Relaxed crystal structures

LiAl3P2S2 (P-4m2), relaxed in r2SCAN:
{"group": "P-4m2", "cell": {"a": 3.807, "c": 11.115}, "sites": [["Li", "1a", 0, 0, 0], ["S", "2g", 0, 0.5, 0.1345], ["Al", "2f", 0.5, 0.5, 0.2506], ["P", "2g", 0, 0.5, 0.6252], ["Al", "1d", 0, 0, 0.5]]}

LiAl3P2S2 (Pmc21), relaxed in r2SCAN:
{"group": "Pmc2_1", "cell": {"a": 3.799, "b": 13.518, "c": 6.31}, "sites": [["Li", "2b", 0.5, 0.0845, 0.486], ["S", "2b", 0.5, 0.0905, 0.876], ["Al", "2a", 0, 0.1713, 0.9868], ["S", "2a", 0, 0.1741, 0.3457], ["Al", "2a", 0, 0.3323, 0.4625], ["P", "2a", 0, 0.3317, 0.8395], ["Al", "2b", 0.5, 0.417, 0.9642], ["P", "2b", 0.5, 0.4179, 0.3399]]}

MgAlPS (Pca21), relaxed in r2SCAN:
{"group": "Pca2_1", "cell": {"a": 6.83, "b": 7.897, "c": 6.419}, "sites": [["Al", "4a", 0.0842, 0.1141, 0], ["P", "4a", 0.0948, 0.1164, 0.3677], ["Mg", "4a", 0.0856, 0.634, 0.0135], ["S", "4a", 0.0686, 0.6338, 0.3991]]}

MgAlPS (Pmc21), relaxed in r2SCAN:
{"group": "Pmc2_1", "cell": {"a": 3.917, "b": 13.763, "c": 6.403}, "sites": [["Mg", "2b", 0.5, 0.089, 0.486], ["S", "2b", 0.5, 0.0788, 0.8654], ["Mg", "2a", 0, 0.1728, 0.973], ["S", "2a", 0, 0.1789, 0.3608], ["Al", "2a", 0, 0.3414, 0.4667], ["P", "2a", 0, 0.3428, 0.8338], ["Al", "2b", 0.5, 0.4218, 0.9542], ["P", "2b", 0.5, 0.4148, 0.3296]]}

LiGePS (Pca21), relaxed in r2SCAN:
{"group": "Pca2_1", "cell": {"a": 6.578, "b": 7.982, "c": 6.216}, "sites": [["Ge", "4a", 0.0857, 0.1164, 0], ["P", "4a", 0.0767, 0.127, 0.3805], ["Li", "4a", 0.1124, 0.612, 0.0247], ["S", "4a", 0.0452, 0.6444, 0.3998]]}

CuGe2P3 (Imm2), relaxed in r2SCAN:
{"group": "Imm2", "cell": {"a": 3.784, "b": 11.307, "c": 5.365}, "sites": [["Cu", "2a", 0, 0, 0], ["Ge", "4d", 0, 0.3372, -0.015], ["P", "2b", 0, 0.5, 0.7276], ["P", "4d", 0, 0.1613, 0.7524]]}
